Relaxed structures from a DFT study of interstitial O in a stack of amorphous Al2O3 between Mo(110) electrodes with 6.2 more O per nm²

They can include metastable forms and reference structures, such as a clean host or a free molecule. Learned potentials proposed many of the starting structures, and made any amorphous part.

A periodic cell (Al66Mo80O114), relaxed in r2SCAN:
260
Lattice="10.3305 0 0 -0.961 10.8722 0 -0.2995 -0.2662 28.168" pbc="T T T"
Mo 1.621 2.443 0.015
Mo 9.381 2.967 0.027
Mo 6.51 3.822 0.024
Mo 4.094 4.509 0.003
Mo 8.804 5.818 0.031
Mo 6.891 1.114 0.118
Mo 4.261 1.672 0.106
Mo 1.065 5.271 0.112
Mo 3.429 9.931 0.066
Mo 0.832 10.607 0.095
Mo 3.584 7.235 0.184
Mo -0.447 9.564 2.129
Mo 7.274 10.17 2.134
Mo 2.947 0.713 2.218
Mo 7.949 2.016 2.218
Mo 2.685 3.436 2.181
Mo 7.695 4.784 2.189
Mo 2.432 6.142 2.224
Mo -0.22 6.881 2.228
Mo 7.458 7.519 2.174
Mo 4.843 8.167 2.2
Mo 0.298 1.394 2.252
Mo 5.323 2.719 2.26
Mo 0.008 4.079 2.255
Mo 5.073 5.443 2.254
Mo 2.16 8.875 2.273
Mo 4.626 10.823 2.254
Mo 9.408 0.371 4.417
Mo 1.494 2.408 4.449
Mo 3.893 4.443 4.443
Mo 6.293 6.487 4.413
Mo 0.997 7.862 4.417
Mo 8.672 8.55 4.434
Mo 6.81 1.04 4.467
Mo 4.147 1.716 4.465
Mo 9.17 3.114 4.455
Mo 6.545 3.74 4.462
Mo 1.232 5.157 4.455
Mo 8.917 5.817 4.465
Mo 3.641 7.174 4.455
Mo 6.049 9.212 4.459
Mo 3.427 9.879 4.464
Mo 0.759 10.559 4.454
Mo 2.689 3.406 6.644
Mo 5.061 5.424 6.623
Mo 7.479 7.553 6.621
Mo -0.45 9.573 6.619
Mo 2.967 0.675 6.714
Mo 0.29 1.409 6.656
Mo 7.987 2.028 6.713
Mo 5.378 2.684 6.681
Mo 0.022 4.11 6.7
Mo 7.703 4.795 6.678
Mo 2.43 6.127 6.653
Mo -0.239 6.854 6.712
Mo 4.859 8.129 6.702
Mo 2.208 8.834 6.713
Mo 7.24 10.238 6.739
Mo 5.623 -0.064 6.787
Mo 3.947 4.267 8.834
Mo 1.333 5.134 8.841
Mo 8.812 5.962 8.761
Mo 6.139 6.218 8.783
Mo 0.967 7.98 8.807
Mo 9.674 0.489 8.864
Mo 4.207 1.63 8.856
Mo 1.568 2.366 8.88
Mo 9.208 3.319 8.894
Mo 6.636 3.588 8.928
Mo 6.032 8.809 8.943
Mo 8.738 8.766 8.899
Mo 0.897 10.544 8.881
Mo 3.535 9.705 8.97
Mo 3.562 7.102 9.062
Mo 6.866 1.1 9.152
O 7.478 7.403 10.042
O -0.314 4.993 10.122
O 7.137 10.312 10.129
O 2.625 1.155 10.223
O 2.314 3.869 10.211
O 4.587 5.702 10.247
O 1.712 6.669 10.232
O 5.014 0.353 10.265
O -0.063 2.163 10.261
O 4.528 8.49 10.53
O 6.516 4.192 10.96
Al 0.213 6.527 11.371
O 7.286 1.459 11.471
Al 3.708 0.366 11.6
Al 2.767 3.224 11.756
Al 5.274 5.148 11.828
Al 7.575 7.246 11.815
Al 8.161 -0.037 11.88
Al -0.095 2.163 12.033
Al 7.294 3.078 12.071
O 8.9 6.195 12.14
O 0.427 8.2 12.093
O 9.876 0.439 12.235
O 4.018 2.049 12.165
O 5.904 6.783 12.303
O 7.991 8.914 12.303
Al 4.598 8.143 12.398
O 1.29 10.462 12.36
O 8.989 3.349 12.538
Al -0.401 9.793 12.475
O 3.662 4.587 12.598
O 3.684 9.915 12.623
O 0.863 5.493 12.692
O 3.055 7.303 12.715
O 1.414 2.749 12.788
Al 1.997 8.82 12.809
O 6.055 3.82 13.314
Al 9.552 4.892 13.361
Al 2.468 5.756 13.371
O 6.564 10.534 13.578
Al 4.674 2.656 13.681
Al 7.751 9.304 14.062
Al 4.769 10.448 14.081
O 5.052 8.576 14.154
O 5.61 1.355 14.311
O -0.835 9.587 14.268
O 8.143 5.349 14.418
O 1.729 8.652 14.53
Al 1.685 3.107 14.627
O 0.065 4.046 14.81
O 3.368 2.483 14.869
Al 6.738 4.342 14.918
O 2.24 5.065 14.985
O 7.407 7.919 15.039
O 0.804 1.595 15.332
O 7.928 3.057 15.43
O -0.176 6.943 15.42
Al 0.165 8.719 15.469
O 5.863 5.842 15.649
Al 8.421 6.584 15.596
Al 5.618 7.699 15.642
O 3.686 10.478 15.576
Al 2.834 9.015 15.856
Al 4.663 1.466 15.963
O 5.522 3.38 16.108
Al 0.82 5.556 16.083
Al 9.523 3.203 16.238
O 3.898 7.707 16.342
O 0.949 2.494 16.543
O 1.38 9.264 16.814
Al 7.063 2.64 16.928
O 6.357 9.128 16.981
O 9.225 9.105 17.003
O 6.139 1.12 17.107
O -0.481 4.747 17.127
Al 5.556 4.956 17.236
O 8.073 6.658 17.312
O 1.713 6.383 17.439
O 3.49 1.34 17.494
O 8.725 2.146 17.578
Al 7.782 8.351 17.678
Al 1.806 1.66 17.847
O 7.097 4.242 17.814
Al 3.561 6.698 17.766
O 3.856 4.822 17.939
Al 5.738 10.504 17.899
Al 0.215 9.557 18.023
O 5.419 6.647 18.108
Al 8.671 5.268 18.486
O 4.257 9.883 18.601
O 1.148 0.282 18.69
Al 4.247 0.471 18.845
O 1.71 2.976 19.016
Al 1.142 6.828 19.075
O 7.577 0.339 19.301
Al 8.477 1.965 19.318
Al 2.979 4.18 19.291
O 2.953 7.578 19.268
O -0.533 6.439 19.451
O 7.563 8.222 19.477
O 0.354 8.623 19.506
Al 6.263 6.873 19.624
O 9.276 3.834 19.695
O 7.464 5.677 19.913
O 2.251 10.335 19.879
O 5.139 1.363 19.988
O 2.03 5.49 20.061
Al 0.426 3.06 20.23
Al 3.444 9.079 20.151
O 9.933 1.463 20.324
O 7.174 2.764 20.291
Al 9.154 7.905 20.402
Al 0.603 10.528 20.476
O 3.82 3.526 20.687
Al 6.505 0.398 20.807
O 4.918 6.649 20.754
Al 7.753 4.318 20.942
Al 3.15 6.547 20.992
Al 5.474 2.812 21.054
O 4.781 9.648 21.178
O -0.887 9.775 21.292
O 2.609 8.101 21.684
Al 9.53 0.486 21.829
O 1.985 0.672 21.823
O 1.114 3.52 21.83
O 6.123 4.403 21.876
O 6.937 10.58 21.943
O 6.06 1.54 22.219
Al 2.899 3.79 22.247
O 9.064 7.513 22.189
O 8.886 4.702 22.287
O 3.452 5.485 22.432
Al 5.324 5.924 22.429
O 8.946 2.105 22.476
Al 5.896 9.206 22.483
O 6.27 7.492 22.678
Al -0.353 3.462 22.862
Al -1.004 9.138 23.143
Al 2.981 0.839 23.212
Al 7.405 1.926 23.237
O 3.655 2.531 23.218
Al 8.923 6.127 23.294
Al 2.21 8.524 23.35
O -0.122 0.106 23.486
O 2.843 10.15 23.682
O 0.507 8.546 23.868
O 5.36 9.224 24.188
O 7.135 3.302 24.308
O 0.036 5.761 24.283
O 5.159 5.913 24.329
O 7.917 8.973 24.333
O 0.152 3.001 24.439
O 7.61 6.129 24.445
O 7.389 0.843 24.618
O 2.512 7.282 24.601
Al 6.593 7.672 24.563
Al 0.475 1.232 24.755
O 2.205 1.277 24.766
O 2.566 4.306 24.84
Al 6.456 4.79 25.048
Al 3.497 5.845 25.04
Al 4.128 10.253 24.968
Al 3.54 2.644 25.158
Al 0.692 7.246 25.208
O 4.849 1.118 25.312
Al 7.516 10.486 25.251
Al 0.832 4.439 25.365
Al 6.302 2.143 25.477
O 5.118 3.561 25.67
O 9.9 0.4 26.003
O 1.197 5.96 26.453
O 6.579 7.737 26.454
O -0.374 8.067 26.451
O 4.12 9.416 26.507
O 7.008 4.988 26.809
O 4.053 5.875 26.759
O 7.283 2.314 26.946
O 0.341 3.487 26.866
O 6.743 10.41 26.911
O 2.969 2.645 26.953
Mo 8.37 7.925 27.88
Mo 5.867 6.362 27.969
Mo 5.668 8.93 27.982
Mo 9.361 0.263 28.081
Mo 0.68 7.535 28.163

A periodic cell (Al66Mo80O114), relaxed in r2SCAN:
260
Lattice="10.3305 0 0 -0.961 10.8722 0 -0.2995 -0.2662 28.168" pbc="T T T"
Mo 1.624 2.426 0.009
Mo 9.388 2.956 0.025
Mo 6.51 3.811 0.002
Mo 8.818 5.808 0.034
Mo 0.987 7.787 0.005
Mo 6.905 1.098 0.107
Mo 4.267 1.653 0.085
Mo 1.067 5.257 0.113
Mo 3.437 9.906 0.056
Mo 0.835 10.584 0.082
Mo 3.597 7.227 0.172
Mo -0.44 9.547 2.127
Mo 7.281 10.147 2.128
Mo 2.957 0.689 2.206
Mo 0.307 1.371 2.245
Mo 7.958 1.994 2.207
Mo 5.33 2.702 2.24
Mo 2.695 3.411 2.163
Mo 7.703 4.77 2.181
Mo 5.077 5.421 2.232
Mo 2.442 6.118 2.215
Mo -0.214 6.863 2.231
Mo 7.463 7.5 2.169
Mo 4.847 8.146 2.194
Mo 4.634 10.804 2.244
Mo 0.014 4.058 2.25
Mo 2.165 8.854 2.271
Mo 9.418 0.342 4.41
Mo 4.154 1.69 4.445
Mo 1.503 2.377 4.434
Mo 9.175 3.091 4.441
Mo 6.55 3.716 4.441
Mo 3.9 4.42 4.427
Mo 1.242 5.132 4.445
Mo 6.301 6.464 4.404
Mo 3.651 7.154 4.449
Mo 1.006 7.834 4.422
Mo 8.682 8.528 4.44
Mo 6.817 1.016 4.453
Mo 8.922 5.795 4.46
Mo 6.062 9.186 4.453
Mo 3.432 9.852 4.463
Mo 0.768 10.529 4.45
Mo 0.299 1.377 6.633
Mo 2.697 3.371 6.623
Mo 5.068 5.397 6.606
Mo 2.43 6.094 6.648
Mo 7.493 7.531 6.626
Mo -0.441 9.533 6.633
Mo 2.969 0.634 6.711
Mo 7.989 2 6.696
Mo 5.385 2.649 6.661
Mo 0.024 4.076 6.67
Mo 7.704 4.776 6.662
Mo -0.232 6.828 6.722
Mo 4.865 8.098 6.696
Mo 2.208 8.797 6.729
Mo 7.248 10.208 6.734
Mo 4.668 10.775 6.769
Mo 8.785 5.921 8.74
Mo 9.682 0.485 8.843
Mo 4.215 1.601 8.835
Mo 3.962 4.236 8.806
Mo 1.339 5.042 8.801
Mo 6.142 6.187 8.772
Mo 1.58 2.331 8.868
Mo 9.188 3.29 8.855
Mo 6.621 3.542 8.935
Mo 0.978 7.936 8.89
Mo 6.046 8.784 8.938
Mo 8.719 8.774 8.935
Mo 3.559 9.682 8.942
Mo 0.893 10.524 8.877
Mo 3.568 7.071 9.043
Mo 6.875 1.087 9.175
O 7.487 7.348 10.021
O -0.313 4.95 10.106
O 1.815 6.503 10.125
O 7.26 10.28 10.077
O 5.041 0.356 10.215
O 2.665 1.081 10.163
O -0.09 2.142 10.195
O 2.357 3.815 10.181
O 4.588 5.664 10.205
O 4.497 8.47 10.449
O 6.423 4.097 10.94
Al 0.136 6.358 11.31
O 7.304 1.392 11.429
O 0.427 8.087 11.482
Al 3.86 0.368 11.67
Al 2.712 3.279 11.81
Al 5.229 5.123 11.847
Al 7.485 7.206 11.825
Al 7.223 10.743 11.929
Al -0.194 2.229 11.966
Al 7.216 3.013 12.091
O 8.846 6.178 12.136
O 9.86 0.509 12.244
O 4 2.102 12.158
O 5.808 6.747 12.281
O 7.472 8.888 12.285
O 1.413 10.403 12.33
Al 4.578 8.245 12.431
O 8.903 3.381 12.494
O 4.007 10.074 12.541
O 3.612 4.633 12.616
O 2.998 7.393 12.62
Al 1.654 8.632 12.61
O 1.334 2.71 12.665
O 0.847 5.491 12.685
Al 0.859 -0.112 13.276
O 6.025 3.857 13.311
Al 9.565 4.843 13.416
Al 2.441 5.844 13.407
Al 4.611 2.726 13.72
O 6.661 10.672 13.736
Al 7.659 9.236 14.031
O -0.909 9.404 14.137
Al 4.857 10.534 14.103
O 5.076 8.611 14.179
O 5.592 1.439 14.314
O 8.165 5.346 14.442
O 1.605 8.67 14.386
O 1.108 0.896 14.584
Al 1.502 2.559 14.747
O 0.143 3.91 14.739
O 3.316 2.541 14.889
Al 6.748 4.345 14.932
O 2.27 5.572 15.073
O 7.391 7.907 15.106
O 7.964 3.085 15.458
O -0.217 6.957 15.456
Al 0.099 8.712 15.451
O 3.653 10.509 15.514
O 5.873 5.855 15.66
Al 8.403 6.562 15.653
Al 5.598 7.718 15.68
Al 2.79 9.023 15.697
Al 4.636 1.486 15.969
O 5.523 3.405 16.105
Al 0.872 5.654 16.129
Al 9.6 3.218 16.286
O 3.869 7.779 16.34
O 0.935 2.509 16.521
O 1.367 9.252 16.727
Al 7.077 2.663 16.934
O 6.337 9.16 17.01
O 9.217 9.156 16.988
O 6.134 1.143 17.095
O -0.501 4.82 17.09
Al 5.536 4.974 17.234
O 8.061 6.696 17.369
O 3.48 1.379 17.494
O 1.691 6.441 17.532
O 8.718 2.179 17.616
Al 7.781 8.402 17.674
Al 1.765 1.742 17.787
O 7.078 4.266 17.836
Al 3.529 6.751 17.753
O 3.842 4.863 17.948
Al 5.717 10.538 17.907
Al 0.243 9.6 17.972
O 5.398 6.69 18.095
Al 8.675 5.303 18.491
O 4.237 9.939 18.629
O 1.177 0.318 18.671
Al 4.213 0.525 18.855
O 1.746 2.976 19.078
Al 1.139 6.876 19.144
O 7.566 0.357 19.317
Al 8.477 1.971 19.334
Al 2.977 4.216 19.3
O 2.968 7.612 19.31
O -0.532 6.467 19.508
O 7.558 8.259 19.488
O 0.346 8.674 19.484
Al 6.266 6.897 19.598
O 9.29 3.864 19.716
O 7.461 5.702 19.925
O 2.249 10.389 19.932
O 5.137 1.409 19.988
O 2.041 5.519 20.113
Al 3.441 9.128 20.149
Al 0.439 3.076 20.235
O 9.937 1.477 20.343
O 7.198 2.771 20.334
Al 9.147 7.947 20.4
Al 0.577 10.582 20.446
O 3.845 3.581 20.703
Al 6.488 0.424 20.806
O 4.941 6.662 20.765
Al 7.777 4.342 20.941
Al 3.174 6.585 21.003
Al 5.488 2.846 21.053
O 4.777 9.673 21.192
O -0.894 9.795 21.307
O 2.616 8.124 21.713
Al 9.529 0.503 21.841
O 1.93 0.698 21.846
O 1.123 3.539 21.847
O 6.148 4.42 21.897
O 6.928 10.613 21.967
O 6.031 1.558 22.232
Al 2.909 3.826 22.235
O 9.074 7.537 22.203
O 8.896 4.718 22.307
Al 5.35 5.941 22.421
O 8.95 2.115 22.507
O 3.471 5.521 22.477
Al 5.895 9.221 22.478
O 6.285 7.511 22.692
Al -0.344 3.473 22.86
Al -1 9.149 23.143
Al 2.965 0.867 23.201
Al 7.392 1.932 23.228
O 3.64 2.564 23.238
Al 8.939 6.148 23.297
Al 2.213 8.556 23.36
O -0.16 0.112 23.523
O 2.845 10.186 23.689
O 0.512 8.579 23.893
O 5.364 9.235 24.191
O 7.107 3.306 24.316
O 0.048 5.794 24.307
O 5.187 5.926 24.343
O 0.153 3.029 24.448
O 7.931 8.972 24.354
O 7.633 6.141 24.461
O 7.373 0.851 24.624
O 2.516 7.314 24.624
Al 6.604 7.682 24.557
Al 0.473 1.259 24.753
O 2.2 1.291 24.772
O 2.573 4.329 24.881
Al 3.512 5.868 25.002
Al 4.142 10.281 24.957
Al 6.478 4.808 25.051
Al 3.531 2.655 25.16
Al 0.701 7.277 25.217
Al 7.539 10.508 25.221
O 4.842 1.14 25.346
Al 0.835 4.462 25.367
Al 6.305 2.151 25.483
O 5.126 3.576 25.75
O 9.9 0.438 26.017
O 1.188 5.987 26.487
O 6.589 7.734 26.463
O -0.361 8.1 26.477
O 4.135 9.445 26.505
O 4.059 5.89 26.744
O 7.038 4.989 26.816
O 7.303 2.306 26.947
O 0.351 3.486 26.868
O 6.765 10.403 26.902
O 2.96 2.634 26.956
Mo 8.382 7.929 27.886
Mo 5.879 6.363 27.962
Mo 5.68 8.93 27.973
Mo 9.37 0.253 28.072
Mo 3.819 4.241 28.12

A periodic cell (Al66Mo80O114), relaxed in r2SCAN:
260
Lattice="10.3305 0 0 -0.961 10.8722 0 -0.2995 -0.2662 28.168" pbc="T T T"
Mo 1.627 2.44 0.013
Mo 9.392 2.965 0.029
Mo 6.521 3.82 0.017
Mo 8.819 5.813 0.035
Mo 0.989 7.797 0.002
Mo 6.911 1.105 0.117
Mo 4.272 1.665 0.094
Mo 1.072 5.266 0.11
Mo 3.44 9.913 0.06
Mo 0.843 10.597 0.098
Mo 3.599 7.237 0.181
Mo -0.434 9.556 2.136
Mo 7.289 10.159 2.136
Mo 2.962 0.701 2.215
Mo 7.968 2.004 2.218
Mo 2.702 3.423 2.171
Mo 7.713 4.775 2.191
Mo 5.086 5.432 2.242
Mo 2.447 6.13 2.221
Mo -0.206 6.872 2.234
Mo 7.471 7.51 2.175
Mo 4.855 8.157 2.2
Mo 0.313 1.384 2.256
Mo 5.339 2.709 2.254
Mo 0.022 4.068 2.258
Mo 2.17 8.865 2.281
Mo 4.642 10.815 2.252
Mo 9.429 0.359 4.427
Mo 3.911 4.432 4.436
Mo 6.314 6.475 4.411
Mo 1.016 7.852 4.429
Mo 8.694 8.543 4.446
Mo 6.832 1.029 4.464
Mo 4.167 1.705 4.456
Mo 1.513 2.393 4.451
Mo 9.191 3.101 4.461
Mo 6.568 3.727 4.455
Mo 1.252 5.146 4.455
Mo 8.939 5.807 4.472
Mo 3.659 7.168 4.455
Mo 6.074 9.2 4.46
Mo 3.442 9.868 4.469
Mo 0.776 10.549 4.465
Mo 2.711 3.389 6.637
Mo 5.088 5.412 6.606
Mo 7.51 7.545 6.629
Mo -0.436 9.562 6.647
Mo 2.979 0.657 6.725
Mo 0.307 1.397 6.685
Mo 8.013 2.013 6.729
Mo 5.402 2.662 6.668
Mo 0.044 4.091 6.7
Mo 7.731 4.78 6.681
Mo 2.448 6.112 6.652
Mo -0.216 6.848 6.724
Mo 4.875 8.112 6.696
Mo 2.221 8.818 6.733
Mo 7.262 10.227 6.747
Mo 4.683 10.791 6.777
Mo 4.233 1.624 8.845
Mo 4.012 4.265 8.79
Mo 1.361 5.088 8.813
Mo 8.824 5.947 8.753
Mo 6.175 6.207 8.772
Mo 9.701 0.534 8.928
Mo 1.585 2.351 8.92
Mo 9.243 3.307 8.924
Mo 6.652 3.575 8.948
Mo 0.999 7.97 8.878
Mo 6.053 8.793 8.928
Mo 8.736 8.791 8.928
Mo 3.572 9.707 8.949
Mo 0.914 10.552 8.886
Mo 3.595 7.088 9.049
Mo 6.901 1.112 9.187
O 7.51 7.377 10.02
O 2.421 3.877 10.144
O -0.278 5.004 10.125
O 1.821 6.56 10.148
O 7.167 10.275 10.051
O 5.061 0.374 10.221
O 2.687 1.094 10.204
O 4.63 5.684 10.211
O -0.019 2.219 10.303
O 4.518 8.488 10.456
O 6.516 4.149 10.951
Al 0.177 6.448 11.329
O 7.29 1.408 11.425
O 0.448 8.181 11.56
Al 3.868 0.413 11.672
Al 2.828 3.379 11.759
Al 5.296 5.147 11.849
Al 7.51 7.227 11.82
O 9.873 0.358 11.931
Al 7.198 10.737 11.877
O 4.047 2.147 12.147
Al 7.29 3.027 12.091
O 8.87 6.206 12.125
Al -0.064 2.149 12.22
O 5.843 6.774 12.287
O 7.501 8.895 12.303
Al 4.61 8.257 12.419
O 3.989 10.078 12.541
O 1.433 10.482 12.455
O 1.429 3.052 12.637
O 8.967 3.36 12.556
O 3.689 4.703 12.622
O 3.035 7.429 12.648
O 0.855 5.633 12.742
Al 1.714 8.684 12.656
Al -0.211 10.722 13.138
O 6.054 3.842 13.302
Al 9.587 4.897 13.392
Al 2.478 5.875 13.421
Al 4.622 2.734 13.74
O 6.668 10.708 13.702
O 0.481 1.358 13.931
Al 7.649 9.272 14.042
Al 4.859 10.537 14.091
O 5.119 8.637 14.172
O -0.906 9.521 14.238
O 5.58 1.427 14.326
O 8.161 5.351 14.416
O 1.597 8.648 14.422
Al 1.454 2.684 14.596
O 3.244 2.423 14.832
O 0.174 4.059 14.812
Al 6.76 4.343 14.909
O 2.329 5.543 15.083
O 7.409 7.928 15.109
O 7.968 3.081 15.447
O -0.232 6.929 15.45
Al 0.092 8.671 15.479
O 3.639 10.489 15.503
O 5.89 5.861 15.645
Al 8.381 6.556 15.635
Al 5.605 7.726 15.676
Al 2.782 9.01 15.721
Al 4.615 1.446 15.959
O 5.492 3.399 16.047
Al 0.859 5.587 16.073
Al 9.593 3.175 16.279
O 3.872 7.769 16.327
O 0.884 2.286 16.353
O 1.351 9.284 16.732
Al 7.061 2.644 16.908
O 6.329 9.141 17.013
O 9.214 9.119 17.004
O 6.116 1.129 17.082
O -0.472 4.745 17.137
Al 5.52 4.964 17.206
O 8.062 6.66 17.357
O 3.455 1.362 17.477
O 1.666 6.431 17.491
O 8.701 2.148 17.606
Al 1.728 1.713 17.729
Al 3.505 6.726 17.726
Al 7.77 8.367 17.676
O 7.047 4.234 17.81
O 3.822 4.84 17.912
Al 5.696 10.522 17.903
Al 0.229 9.58 17.995
O 5.381 6.664 18.08
Al 8.668 5.266 18.487
O 4.207 9.923 18.607
O 1.157 0.309 18.664
Al 4.18 0.504 18.847
O 1.685 2.983 18.985
Al 1.114 6.844 19.111
O 7.543 0.339 19.311
Al 8.45 1.955 19.327
Al 2.949 4.191 19.259
O 2.949 7.589 19.286
O -0.551 6.431 19.506
O 7.546 8.226 19.483
O 0.327 8.634 19.48
Al 6.247 6.868 19.588
O 9.254 3.831 19.714
O 7.437 5.667 19.905
O 2.217 10.359 19.915
O 5.109 1.381 19.982
O 2.024 5.494 20.077
Al 3.417 9.103 20.138
Al 0.417 3.057 20.204
O 9.92 1.455 20.332
O 7.164 2.75 20.322
Al 9.137 7.916 20.396
Al 0.557 10.595 20.452
O 3.806 3.544 20.664
Al 6.466 0.407 20.801
O 4.923 6.648 20.752
Al 7.745 4.319 20.937
Al 5.455 2.823 21.043
Al 3.152 6.563 20.977
O 4.756 9.654 21.176
O -0.901 9.79 21.301
O 2.602 8.104 21.696
Al 9.502 0.49 21.835
O 1.935 0.709 21.837
O 1.099 3.523 21.814
O 6.113 4.4 21.883
O 6.908 10.592 21.956
O 6.011 1.539 22.226
Al 2.885 3.807 22.206
O 9.058 7.527 22.198
O 8.871 4.708 22.299
O 3.445 5.497 22.441
Al 5.32 5.925 22.415
O 8.922 2.105 22.492
Al 5.872 9.203 22.467
O 6.265 7.495 22.686
Al -0.365 3.459 22.84
Al -1.011 9.143 23.138
Al 2.962 0.864 23.201
Al 7.367 1.924 23.228
O 3.627 2.565 23.224
Al 8.918 6.137 23.294
Al 2.205 8.544 23.347
O -0.167 0.111 23.512
O 2.834 10.177 23.68
O 0.503 8.572 23.88
O 5.346 9.222 24.182
O 7.094 3.3 24.313
O 0.029 5.791 24.302
O 5.158 5.91 24.332
O 7.918 8.972 24.349
O 0.142 3.026 24.43
O 7.61 6.135 24.456
O 7.36 0.842 24.623
O 2.506 7.306 24.614
Al 6.591 7.681 24.555
Al 0.465 1.258 24.745
O 2.193 1.292 24.767
O 2.561 4.325 24.883
Al 3.495 5.863 25.023
Al 4.133 10.278 24.951
Al 6.457 4.801 25.051
Al 3.523 2.659 25.155
Al 0.69 7.273 25.21
Al 7.532 10.506 25.227
O 4.831 1.139 25.331
Al 0.82 4.459 25.36
Al 6.293 2.149 25.489
O 5.113 3.574 25.74
O 9.895 0.439 26.011
O 1.185 5.985 26.477
O 6.583 7.737 26.462
O -0.366 8.095 26.471
O 4.137 9.458 26.508
O 7.029 4.99 26.815
O 4.058 5.893 26.754
O 7.299 2.31 26.948
O 0.345 3.489 26.864
O 6.767 10.407 26.91
O 2.961 2.637 26.959
Mo 8.383 7.931 27.887
Mo 5.883 6.367 27.968
Mo 5.683 8.935 27.978
Mo 9.376 0.26 28.076
Mo 3.827 4.238 28.131
